Relaxed structures: amorphous SiO2/HfO2 with an oxide layer of 50% Eu and 50% Ta

Each slab has the added oxide between SiO2 below and HfO2 above. Learned potentials melted, quenched and relaxed it. DFT then relaxed only its middle, for up to 12 steps.

A slab (Eu4Hf24O112Si24Ta4), relaxed in r2SCAN:
168
Lattice="10.5 0 0 0 10.5 0 0 0 30" pbc="T T F"
O 7.487 4.775 5.489
O 4.785 4.361 5.598
O 6.222 2.207 5.761
O 9.976 4.324 5.922
O 2.153 3.563 5.958
Si 6.265 3.812 6.047
O 9.567 6.902 5.954
O 0.274 1.742 6.248
O 1.538 8.068 6.174
Si 8.825 5.439 6.252
O 9.984 9.557 6.343
O 6.051 10.086 6.321
O 8.296 1.01 6.414
Si 0.625 3.317 6.492
Si 3.409 4.463 6.481
O 2.889 5.972 6.502
O 4.306 8.141 6.578
Si 6.728 1.001 6.745
Si 10.488 8.053 6.692
Si 9.77 0.587 6.835
Si 2.859 7.511 6.942
Si 5.507 8.925 7.324
O 6.395 3.799 7.667
O 8.242 5.737 7.738
O 6.797 7.999 7.762
O 0.604 3.731 8.046
O 3.838 4.085 8.015
O 0.049 7.833 8.344
O 9.853 0.628 8.442
O 6.477 1.127 8.373
O 2.609 7.785 8.526
Si 7.15 6.618 8.555
O 4.895 9.647 8.642
Si 5.287 4.387 8.677
O 5.663 5.964 8.743
Si 1.276 8.135 9.361
Si 5.746 0.232 9.567
Si 0.829 3.409 9.62
Si 0.353 0.531 9.7
O 1.296 1.854 9.745
O 1.299 9.721 9.686
O 8.012 7.113 9.766
O 2.054 4.356 10.11
O 4.654 1.254 10.223
O 4.854 4.091 10.233
O 10.03 3.644 10.575
O 1.275 7.271 10.745
O 6.615 10.124 10.853
O 9.908 0.507 10.98
Si 3.419 4.358 10.96
Si 7.92 6.899 11.343
Si 4.185 1.605 11.716
O 8.971 5.745 11.697
O 6.431 6.519 11.701
Si 9.125 4.164 11.839
O 3.321 5.792 11.789
O 3.316 3.029 11.943
O 8.395 8.326 11.917
O 7.719 3.334 11.954
Si 2.126 6.952 12.082
O 3.163 0.454 12.185
Si 7.349 9.527 12.289
O 3.034 8.293 12.477
Si 10.027 0.273 12.567
O 5.455 1.913 12.674
O 0.792 9.71 12.784
O 8.468 0.029 12.987
Si 2.414 9.763 13.001
Si 6.57 3.124 13.104
O 0.061 1.583 13.322
O 9.811 4.059 13.296
O 5.618 4.43 13.277
O 1.366 6.541 13.425
Eu 5.186 6.906 13.351
O 6.302 8.933 13.386
Eu 3.842 3.547 14.365
O 7.084 2.561 14.519
O 2.825 10 14.518
Ta 0.158 3.013 14.612
O 1.668 4.071 14.719
O 3.717 5.827 14.799
Ta 1.788 6.358 15.383
O 5.965 0.07 15.519
O 5.729 7.22 15.674
O 0.9 1.49 15.771
O 3.924 1.769 15.781
O 1.86 8.102 15.917
O 8.421 8.69 15.955
Ta 6.611 8.9 16.018
O 5.327 3.872 16.076
Hf 2.595 0.416 16.205
Hf 6.154 1.917 16.22
O 9.746 3.362 16.215
O 0.056 6.254 16.218
Hf 4.624 5.573 16.757
O 2.631 5.498 16.963
O 8.043 1.219 17.073
Eu 10.358 8.413 17.207
Hf 10.04 1.717 17.439
O 0.834 0.062 17.765
O 6.141 9.223 17.881
O 3.451 10.171 17.872
Eu 10.494 4.997 18.03
O 5.68 1.538 18.229
O 4.978 6.86 18.259
O 0.913 2.882 18.398
O 8.619 3.889 18.54
O 5.169 4.331 18.624
O 8.77 9.279 18.56
O 2.149 8.339 18.746
Hf 7.386 0.283 18.896
Hf 4.276 8.639 18.908
O 10.181 7.041 19.21
O 9.255 1.385 19.388
O 1.688 5.35 19.527
Hf 1.953 10.406 19.522
O 3.052 1.776 19.779
Hf 5.14 2.665 19.831
Hf 5.365 5.795 20.015
O 7.084 6.8 19.973
Hf 1.877 3.438 20.086
Hf 8.546 8.046 20.098
Ta 8.531 3.024 20.151
O 6.974 1.764 20.293
Hf 1.707 7.189 20.259
O 3.72 7.017 20.356
O 0.467 9.421 20.546
O 3.58 9.669 20.511
O 10.376 3.853 20.615
O 3.765 4.168 20.639
O 6.879 4.187 20.608
O 7.203 9.554 20.55
O 1.821 2.907 22.2
O 5.324 2.904 22.198
O 8.819 2.906 22.197
O 1.826 8.157 22.204
O 5.319 8.155 22.198
O 8.82 8.155 22.2
O 1.821 0.184 22.396
O 5.319 0.183 22.397
O 8.821 0.182 22.394
O 1.822 5.435 22.394
O 5.322 5.432 22.392
O 8.822 5.434 22.395
Hf 0.071 4.322 22.682
Hf 3.571 4.32 22.68
Hf 7.07 4.32 22.681
Hf 0.071 9.572 22.685
Hf 3.57 9.57 22.686
Hf 7.069 9.57 22.682
Hf 1.821 1.657 23.784
Hf 5.321 1.658 23.785
Hf 8.82 1.658 23.782
Hf 1.823 6.906 23.786
Hf 5.322 6.907 23.782
Hf 8.822 6.907 23.785
O 0.07 0.512 24.209
O 3.569 0.511 24.211
O 7.071 0.512 24.207
O 0.068 2.954 24.156
O 3.572 2.953 24.156
O 7.071 2.954 24.159
O 0.072 5.761 24.209
O 3.573 5.759 24.207
O 7.072 5.761 24.206
O 0.07 8.203 24.16
O 3.574 8.202 24.162
O 7.068 8.203 24.157

A slab (Eu4Hf24O112Si24Ta4), relaxed in r2SCAN:
168
Lattice="10.5 0 0 0 10.5 0 0 0 29" pbc="T T F"
O 8.751 1.072 5.094
O 0.899 1.515 5.211
O 9.747 3.645 5.302
O 7.981 8.925 5.372
O 6.188 0.344 5.572
O 3.649 1.097 5.626
O 9.071 6.394 5.578
Si 9.928 2.061 5.682
Si 7.746 10.481 5.812
O 7.373 4.471 5.951
Si 8.949 4.845 6.083
Si 2.13 1.106 6.21
Si 8.864 7.868 6.253
O 10.311 8.581 6.332
Si 5.07 1.144 6.424
O 5.533 2.681 6.591
O 1.906 10.106 6.786
Si 6.373 3.944 7.101
O 9.815 1.931 7.311
O 2.064 2.247 7.343
O 8.029 0.079 7.417
O 5.334 5.141 7.442
Si 0.784 9.171 7.469
O 9.45 4.824 7.64
O 8.181 7.773 7.738
O 4.922 0.519 7.925
Si 9.256 0.728 8.25
O 1.421 7.861 8.155
O 7.304 3.575 8.395
O 10.433 10.126 8.482
O 3.167 4.187 8.591
Si 4.35 5.271 8.711
Si 2.384 2.801 8.806
O 3.718 6.763 8.79
Si 8.463 4.671 8.938
Si 7.756 7.61 9.274
O 7.657 5.994 9.411
Si 2.185 7.104 9.354
Si 4.559 0.672 9.474
O 3.497 1.855 9.574
O 6.414 8.412 9.629
O 1.058 2.614 9.7
O 1.248 5.798 9.741
O 9.283 1.279 9.815
O 4.111 9.697 10.03
O 5.006 4.93 10.13
O 9.466 4.314 10.184
O 5.993 0.575 10.349
O 8.917 8.189 10.254
Si 0.343 1.425 10.56
O 1.328 0.149 10.66
O 2.132 8.042 10.659
Si 5.627 9.419 10.66
Si 0.264 5.158 10.875
Si 1.619 9.297 11.536
Si 5.21 4.367 11.63
Eu 8.101 2.432 11.809
O 6.757 4.073 11.776
O 10.103 6.371 11.758
Si 9.451 7.885 11.752
O 1.035 4.274 11.945
O 10.374 1.867 12.018
O 4.375 2.979 11.96
O 0.151 8.9 12.141
O 5.729 8.95 12.145
O 4.622 5.476 12.695
O 2.697 9.546 12.691
O 8.371 7.761 12.922
O 7.893 0.776 13.212
O 9.182 3.872 13.258
Si 3.848 2.486 13.429
O 2.246 2.503 13.495
Ta 0.453 3.211 13.54
O 4.221 0.944 13.773
Eu 6.369 8.172 14.036
Si 3.33 10.102 14.076
Si 4.583 5.162 14.312
Eu 9.473 6.062 14.268
O 4.558 3.526 14.481
O 0.779 4.633 14.757
O 6.022 5.816 14.797
O 10.241 1.774 14.912
O 4.308 9.11 14.888
Ta 8.145 0.688 15.036
O 3.314 5.793 15.047
O 2.024 10.333 15.028
O 6.719 9.991 15.498
O 8.19 7.542 15.59
O 7.667 2.234 15.801
O 0.368 7.162 15.792
O 8.541 4.996 15.97
O 9.492 10.091 15.977
Ta 0.846 0.738 16.191
Hf 1.723 5.798 16.265
O 2.029 2.147 16.408
Ta 7.077 6.117 16.538
O 5.672 7.51 16.646
Hf 5.234 9.327 16.858
Hf 9.458 8.327 17.183
Eu 8.986 3.283 17.397
O 0.787 4.504 17.576
O 0.852 9.67 17.561
O 6.625 4.742 17.82
O 2.913 6.614 17.752
O 0.171 1.666 17.966
O 3.809 4.165 18.049
O 7.938 7.031 18.027
O 3.65 9.415 18.126
O 3.888 1.69 18.209
Hf 2.145 2.989 18.317
O 0.231 7.213 18.346
O 7.277 2.087 18.387
O 6.279 9.89 18.389
Hf 5.475 2.987 18.622
Hf 2.015 8.231 18.578
O 9.052 9.721 18.842
O 9.016 4.49 19.272
Hf 0.169 0.306 19.537
Hf 3.633 0.337 19.64
Hf 7.42 0.488 19.562
Hf 0.178 5.578 19.609
Hf 3.76 5.561 19.594
Hf 7.317 5.785 19.669
O 1.953 4.407 19.817
O 2.017 1.639 19.949
O 5.492 6.782 20.005
O 1.9 9.662 19.986
O 5.493 1.396 20.119
O 5.465 4.25 20.062
O 2.145 6.929 20.147
O 9.136 1.458 20.174
O 9.02 6.764 20.25
O 0.275 0.399 21.742
O 3.776 0.394 21.74
O 7.28 0.393 21.741
O 0.282 5.65 21.747
O 3.774 5.642 21.744
O 7.275 5.644 21.742
O 0.277 2.927 21.933
O 3.777 2.92 21.937
O 7.279 2.92 21.936
O 0.279 8.176 21.936
O 3.777 8.169 21.939
O 7.279 8.17 21.937
Hf 2.025 1.809 22.222
Hf 5.527 1.807 22.224
Hf 9.029 1.808 22.226
Hf 2.027 7.057 22.231
Hf 5.527 7.056 22.228
Hf 9.029 7.059 22.227
Hf 0.278 4.393 23.328
Hf 3.776 4.392 23.328
Hf 7.278 4.391 23.326
Hf 0.278 9.645 23.326
Hf 3.778 9.643 23.325
Hf 7.279 9.643 23.325
O 2.026 0.438 23.695
O 5.527 0.435 23.697
O 9.026 0.436 23.701
O 2.028 5.686 23.707
O 5.526 5.685 23.7
O 9.025 5.685 23.698
O 2.025 3.244 23.752
O 5.528 3.243 23.75
O 9.029 3.244 23.754
O 2.028 8.497 23.755
O 5.528 8.494 23.751
O 9.029 8.494 23.753

A slab (Eu4Hf24O112Si24Ta4), relaxed in r2SCAN:
168
Lattice="10.5 0 0 0 10.5 0 0 0 30" pbc="T T F"
O 8.5 3.417 5.067
O 6.526 1.433 5.585
Si 7.221 2.867 5.986
O 3.839 0.305 6.155
O 5.876 3.805 6.199
Si 9.366 3.855 6.456
Si 5.399 0.698 6.551
O 9.153 5.465 6.609
O 0.466 3.497 6.676
O 6.089 9.77 6.819
O 1.533 9.385 7.006
Si 2.679 0.043 7.302
O 8.234 2.994 7.338
O 3.312 3.668 7.299
O 7.688 7.738 7.397
O 1.906 1.447 7.534
Si 4.943 3.433 7.51
Si 1.785 3.06 7.601
O 5.182 1.82 7.742
Si 8.811 6.591 7.729
O 10.291 7.312 7.922
Si 6.584 8.789 7.986
Si 1.046 8.331 8.185
O 2.461 7.602 8.628
O 5.242 8.067 8.609
O 3.459 9.999 8.648
O 5.672 4.279 8.69
O 8.081 5.749 8.927
O 7.314 9.8 9.035
O 1.367 3.552 9.098
Si 3.756 8.474 9.18
O 0.505 9.265 9.399
Si 6.911 4.839 9.512
O 7.592 3.53 10.126
O 2.879 5.055 10.487
Si 2.031 3.654 10.563
O 6.169 5.813 10.565
Si 7.673 10.28 10.633
O 9.256 0.083 10.707
O 3.752 7.818 10.711
Si 0.283 10.076 10.782
O 3.111 2.496 10.94
O 1.26 0.819 11.053
O 7.022 1.224 11.214
Si 3.13 6.395 11.32
Si 7.327 2.831 11.543
O 0.772 3.588 11.566
O 7.362 8.994 11.638
Si 2.688 1.162 11.818
O 1.682 6.792 11.925
O 3.615 10.368 11.871
O 0.576 9.113 12.05
Si 5.889 5.509 12.112
O 9.321 7.257 12.085
O 6.214 3.885 12.32
O 8.683 3.093 12.356
O 4.339 6.051 12.417
Si 0.363 7.592 12.539
Si 7.901 7.828 12.687
Si 10.186 3.534 12.764
O 6.826 6.599 12.884
O 2.546 1.724 13.358
O 10.328 5.003 13.409
Eu 4.05 8.81 13.372
O 10.481 2.384 13.849
O 5.807 9.694 14.037
O 0.6 7.433 14.112
O 8.149 8.289 14.228
O 8.888 0.238 14.252
O 2.694 4.989 14.598
O 0.9 0.182 14.761
Si 2.292 1.006 14.808
Si 10.101 1.151 14.79
Ta 1.014 5.621 14.857
O 3.47 10.413 15.005
Si 8.434 9.512 15.236
O 3.886 7.749 15.602
Hf 5.424 0.12 15.68
O 5.358 2.092 15.807
O 0.241 4.222 15.81
O 2.149 2.069 16.026
Eu 3.681 3.739 16.214
O 9.728 1.645 16.306
O 9.588 9.099 16.35
O 7.366 10.206 16.261
O 1.332 6.73 16.466
Eu 6.992 2.994 17.12
Ta 3.552 8.184 17.337
Ta 0.334 3.067 17.36
O 5.431 4.5 17.388
O 9.106 6.635 17.357
Ta 0.085 7.781 17.424
O 4.91 9.601 17.361
O 1.896 9.079 17.481
O 9.05 3.788 17.572
O 1.97 4.101 17.648
Eu 8.741 0.077 18.385
O 0.537 1.44 18.63
O 6.763 1.364 18.638
O 3.634 6.662 18.613
Hf 8.821 5.406 18.967
O 7.065 6.448 19.047
O 0.463 6.571 19.005
O 10.426 9.07 19.014
O 3.607 1.13 19.101
O 7.111 9.258 19.221
O 0.161 3.985 19.291
O 7.212 3.956 19.252
O 3.636 9.153 19.348
Hf 5.497 5.111 19.39
Hf 5.392 10.384 19.448
Hf 1.937 10.469 19.404
O 3.712 4.056 19.453
Hf 1.944 5.078 19.519
O 8.906 1.352 20.308
Hf 7.21 7.811 20.63
Hf 0.059 2.485 20.702
Hf 3.675 2.463 20.703
Hf 7.216 2.494 20.685
O 8.976 6.535 20.65
Hf 3.669 7.705 20.745
Hf 0.087 7.817 20.725
O 5.307 6.59 20.796
O 1.822 1.321 20.887
O 5.454 1.321 20.879
O 2.029 6.566 20.911
O 1.772 9.149 21.047
O 1.872 3.82 21.147
O 5.494 3.827 21.127
O 5.421 9.106 21.138
O 8.904 3.712 21.218
O 8.922 8.962 21.21
O 3.653 2.644 22.798
O 7.15 2.647 22.801
O 0.156 2.651 22.796
O 0.154 7.901 22.797
O 3.655 7.895 22.789
O 7.154 7.899 22.793
O 0.153 5.178 22.994
O 3.654 5.17 22.985
O 7.156 5.174 22.988
O 0.156 10.427 22.983
O 3.656 10.422 22.991
O 7.156 10.427 22.986
Hf 1.901 4.059 23.28
Hf 5.404 4.055 23.279
Hf 8.905 4.061 23.282
Hf 1.905 9.309 23.275
Hf 5.406 9.309 23.275
Hf 8.906 9.31 23.276
Hf 0.156 1.394 24.378
Hf 3.655 1.393 24.382
Hf 7.156 1.392 24.381
Hf 0.155 6.648 24.382
Hf 3.655 6.643 24.373
Hf 7.155 6.645 24.376
O 1.907 7.938 24.748
O 5.404 7.938 24.747
O 8.904 7.94 24.75
O 1.903 0.244 24.804
O 5.408 0.246 24.803
O 8.906 0.244 24.804
O 1.901 2.686 24.754
O 5.4 2.688 24.758
O 8.907 2.686 24.752
O 1.907 5.497 24.805
O 5.405 5.496 24.799
O 8.902 5.498 24.81

A slab (Eu4Hf24O112Si24Ta4), relaxed in r2SCAN:
168
Lattice="10.5 0 0 0 10.5 0 0 0 29" pbc="T T F"
O 1.021 2.878 5.026
O 8.848 3.365 5.005
O 9.662 0.844 5.156
O 3.728 3.622 5.191
O 1.872 5.429 5.212
O 8.555 5.945 5.235
O 8.934 8.699 5.153
O 5.6 1.878 5.494
Si 10.038 2.383 5.545
O 6.349 4.383 5.487
Si 2.183 3.877 5.621
Si 7.954 4.515 5.752
O 3.03 7.819 5.84
Si 5.149 3.364 5.939
Si 8.817 10.15 5.888
Si 9.135 7.288 5.954
O 4.617 9.996 6.008
O 7.244 10.468 6.005
O 0.26 7.228 6.132
Si 1.817 6.752 6.168
Si 5.798 0.552 6.384
Si 4.233 8.568 6.675
O 5.679 7.827 6.87
O 10.024 2.492 7.173
O 2.139 3.711 7.242
O 8.223 7.359 7.313
O 8.171 4.303 7.367
O 9.385 9.998 7.389
O 4.959 3.397 7.567
O 2.187 6.271 7.679
O 5.723 0.973 7.966
Si 6.803 7.678 8.039
Si 9.48 3.697 8.115
O 3.124 0.91 8.164
O 0.044 4.913 8.218
O 3.749 8.803 8.189
O 1.15 9.013 8.186
Si 1.66 4.864 8.274
Si 4.453 1.966 8.393
Si 10.202 9.527 8.67
Si 2.622 9.877 8.672
O 6.594 6.301 8.925
O 6.965 8.876 9.127
O 9.262 2.978 9.49
O 9.47 8.347 9.575
O 2.125 4.429 9.746
O 10.104 0.273 9.77
O 4.265 2.553 9.893
O 6.713 2.67 10.261
Si 8.035 8.538 10.338
O 2.594 10.026 10.277
Si 6.913 5.808 10.447
Si 8.199 3.126 10.661
O 5.562 4.953 10.832
Si 5.342 3.313 10.861
O 8.094 4.743 10.899
O 7.452 7.226 11.123
Si 9.394 0.491 11.235
Si 1.814 4.128 11.318
O 8.21 9.817 11.371
O 8.754 1.944 11.629
O 1.399 2.557 11.596
Si 3.145 9.742 11.771
O 0.8 5.203 11.914
O 4.781 9.931 11.877
O 3.229 4.419 12.131
O 2.74 8.303 12.269
O 0.052 0.35 12.36
O 5.166 2.8 12.387
Si 1.224 1.416 12.731
O 2.573 0.431 12.809
Eu 2.13 6.432 13.129
Ta 5.901 9.83 13.403
Ta 4.174 3.677 13.813
O 6.415 8.12 13.799
O 6.876 0.877 13.852
O 1.166 1.967 14.248
O 5.242 5.045 14.28
O 2.48 4.324 14.526
O 0.77 7.31 14.683
O 4.741 10.176 14.841
O 4.538 2.231 15.076
O 3.437 7.209 15.188
Eu 2.686 0.66 15.42
Eu 5.689 6.871 15.474
O 9.586 3.975 15.605
Ta 6.215 1.086 15.74
Hf 1.066 3.797 15.845
O 7.052 9.961 16.009
Ta 1.839 7.471 16.136
O 7.34 2.626 16.258
O 7.316 5.388 16.342
Si 8.213 4.04 16.407
O 1.889 9.371 16.486
O 1.669 5.575 16.633
O 1.979 2.306 16.664
O 5.712 0.999 17.652
O 5.795 7.289 17.799
O 8.46 3.974 18.077
O 0.678 7.559 18.1
O 0.596 3.929 18.177
O 3.087 7.462 18.208
Eu 7.186 9.265 18.16
O 3.129 0.512 18.298
O 8.415 7.377 18.267
O 0.628 0.545 18.371
O 8.328 0.726 18.362
O 5.951 4.05 18.37
O 3.103 4.032 18.495
Hf 7.053 5.822 18.527
Hf 7.055 2.322 18.61
Hf 1.782 9.361 18.623
Hf 1.818 2.243 18.704
Hf 1.835 5.688 18.69
O 5.513 9.323 19.625
Hf 4.456 7.554 19.691
Hf 4.438 0.521 19.798
Hf 9.692 0.511 19.812
Hf 9.733 4.005 19.8
Hf 4.541 4.052 19.84
Hf 9.716 7.543 19.762
O 5.618 2.169 20.011
O 0.333 5.763 20.009
O 5.61 5.905 19.984
O 0.349 9.231 20.032
O 0.327 2.309 20.121
O 8.299 2.433 20.243
O 8.31 5.665 20.195
O 3.074 9.262 20.245
O 8.388 9.265 20.209
O 3.115 2.226 20.297
O 3.121 5.841 20.281
O 4.248 0.538 21.912
O 9.495 0.535 21.892
O 4.246 4.036 21.911
O 9.496 4.03 21.896
O 4.249 7.532 21.91
O 9.496 7.535 21.894
O 1.72 0.534 22.099
O 6.967 0.531 22.096
O 1.722 4.03 22.102
O 6.967 4.032 22.09
O 1.723 7.535 22.101
O 6.968 7.531 22.087
Hf 2.838 2.282 22.397
Hf 8.085 2.282 22.374
Hf 2.839 5.783 22.395
Hf 8.086 5.781 22.374
Hf 2.837 9.285 22.394
Hf 8.084 9.281 22.373
Hf 0.244 0.531 23.482
Hf 5.503 0.53 23.494
Hf 0.248 4.029 23.484
Hf 5.503 4.031 23.491
Hf 0.247 7.532 23.482
Hf 5.505 7.529 23.489
O 9.453 2.281 23.849
O 9.454 5.783 23.848
O 9.452 9.287 23.848
O 1.395 2.279 23.919
O 4.209 2.286 23.871
O 6.652 2.283 23.907
O 1.394 5.782 23.911
O 4.208 5.783 23.87
O 6.652 5.782 23.905
O 1.393 9.282 23.915
O 4.207 9.285 23.866
O 6.651 9.276 23.907

A slab (Eu4Hf24O112Si24Ta4), relaxed in r2SCAN:
168
Lattice="10.5 0 0 0 10.5 0 0 0 30" pbc="T T F"
O 0.058 4.29 5.361
O 0.013 8.662 5.353
O 8.322 10.027 5.431
O 9.067 2.102 5.469
O 1.52 6.485 5.603
O 8.272 7.332 5.626
O 2.605 4.09 5.726
O 2.578 8.879 5.692
O 6.614 1.457 5.75
O 8.034 4.657 5.823
Si 9.26 3.594 6.029
Si 9.034 8.709 6.002
Si 8.101 0.973 6.105
Si 1.323 4.971 6.1
Si 1.286 8.006 6.081
O 4.821 10.1 6.116
O 4.25 2.17 6.21
O 4.728 7.453 6.247
O 4.949 4.838 6.548
Si 3.943 8.838 6.543
Si 5.319 1.043 6.606
Si 3.852 3.66 6.638
Si 8.076 6.075 6.63
Si 5.199 6.271 7.253
O 6.773 6.34 7.514
O 9.481 3.463 7.647
O 9.126 8.83 7.627
O 8.233 0.871 7.728
O 1.112 4.947 7.728
O 9.29 6.03 7.711
O 1.049 8.034 7.693
O 3.565 8.89 8.121
O 5.707 0.946 8.196
O 3.523 3.583 8.198
Si 10.117 4.784 8.351
Si 10.39 8.672 8.629
O 4.507 6.543 8.7
Si 7.152 0.854 8.947
O 1.491 1.993 8.975
O 0.262 10.182 9.091
Si 2.664 3.079 9.441
Si 3.859 7.863 9.359
O 6.907 9.971 9.806
Si 0.811 0.898 9.961
O 10.067 4.635 9.953
O 10.395 7.802 9.964
O 7.641 1.847 10.116
O 2.094 4.383 10.194
O 2.516 7.654 10.216
O 4.976 8.317 10.406
O 3.572 2.401 10.604
O 10.153 1.651 10.787
Si 5.789 9.582 10.937
O 1.97 0.381 11.008
Si 1.129 7.641 11.009
Si 0.769 4.611 11.074
O 4.683 0.22 11.224
Si 8.649 1.535 11.375
Si 3.375 1.086 11.515
O 0.846 6.149 11.637
O 8.579 7.809 11.956
O 8.66 0.073 12.074
O 0.69 3.705 12.376
O 1.01 8.526 12.354
O 6.467 9.282 12.362
O 8.24 2.648 12.457
Si 8.059 9.153 12.642
O 3.116 1.264 13.122
Eu 9.948 6.974 13.388
O 5.931 2.08 13.762
Si 7.33 2.917 13.771
O 7.045 4.536 13.8
Eu 1.515 10.013 14.026
O 8.564 8.975 14.199
Eu 1.522 3.319 14.357
O 1.121 5.665 14.467
O 5.551 7.183 14.489
O 5.051 9.832 14.669
O 3.033 8.157 14.782
Ta 4.589 1.245 14.913
O 0.277 1.213 14.974
O 8.224 2.502 15.055
Ta 6.819 5.911 15.124
O 8.688 6.369 15.097
Si 4.641 8.367 15.209
O 3.624 2.981 15.328
O 0.394 8.269 15.297
O 2.88 0.38 15.583
Ta 1.877 6.819 15.68
O 3.301 5.645 15.998
O 0.058 3.693 16.067
Hf 8.827 8.383 16.162
Ta 9.664 2.122 16.281
O 5.986 4.767 16.312
O 5.577 1.329 16.467
O 7.182 7.27 16.695
O 7.939 10.028 16.657
O 4.678 8.131 16.822
Hf 4.106 4.176 17.012
O 1.215 6.787 17.451
Eu 2.385 0.396 17.697
O 8.335 1.992 17.726
O 0.55 1.727 17.804
Hf 6.672 0.378 17.917
O 3.413 2.49 18.062
Hf 5.829 7.143 18.217
O 9.657 8.469 18.196
O 2.497 4.703 18.408
O 4.928 5.348 18.518
O 4.417 0.061 18.591
Hf 1.398 3.133 19.048
O 6.447 9.005 19.002
Hf 0.89 7.679 19.146
O 2.164 9.153 19.145
O 6.317 2.01 19.171
O 7.581 6.731 19.304
O 8.324 0.171 19.502
O 9.787 3.797 19.518
Hf 4.378 1.922 19.829
Hf 8.235 2.262 19.773
O 4.439 7.359 19.824
Hf 8.335 8.718 19.812
O 2.276 1.512 20.066
Hf 3.546 5.428 20.09
Hf 4.047 9.271 20.17
Hf 8.726 5.467 20.329
O 9.866 7.387 20.514
O 4.626 3.726 20.588
O 1.921 4.14 20.728
O 1.891 6.762 20.722
O 7.409 4.011 20.779
O 5.057 0.364 20.888
O 7.787 1.501 21.645
O 10.409 1.911 21.762
O 2.8 9.576 21.788
O 10.073 5.215 21.942
O 7.853 6.306 21.985
O 8.025 9.136 22.041
O 4.436 5.52 22.102
O 5.341 8.894 22.183
Hf 0.944 3.689 22.347
Hf 1.229 0.343 22.383
Hf 5.928 4.001 22.368
Hf 6.37 0.24 22.45
O 5.233 2.079 22.523
Hf 0.836 6.95 22.605
O 0.378 8.919 22.719
O 2.257 2.239 22.874
Hf 6.507 7.423 23.13
Hf 8.927 1.925 23.293
O 7.561 3.42 23.415
O 1.872 5.145 23.354
Hf 8.716 5.233 23.51
Hf 3.715 9.06 23.586
O 6.438 5.496 23.817
O 2.419 7.473 23.812
Hf 9.1 9.203 23.752
O 10.248 0.475 23.904
O 10.024 3.613 23.936
Hf 3.726 5.733 23.917
O 7.75 0.381 23.959
Hf 3.843 1.83 23.956
O 9.799 6.893 23.996
O 2.521 0.122 24.116
O 5.034 0.141 24.076
O 4.804 7.446 24.349
O 4.173 3.78 24.431
O 7.566 8.181 24.523
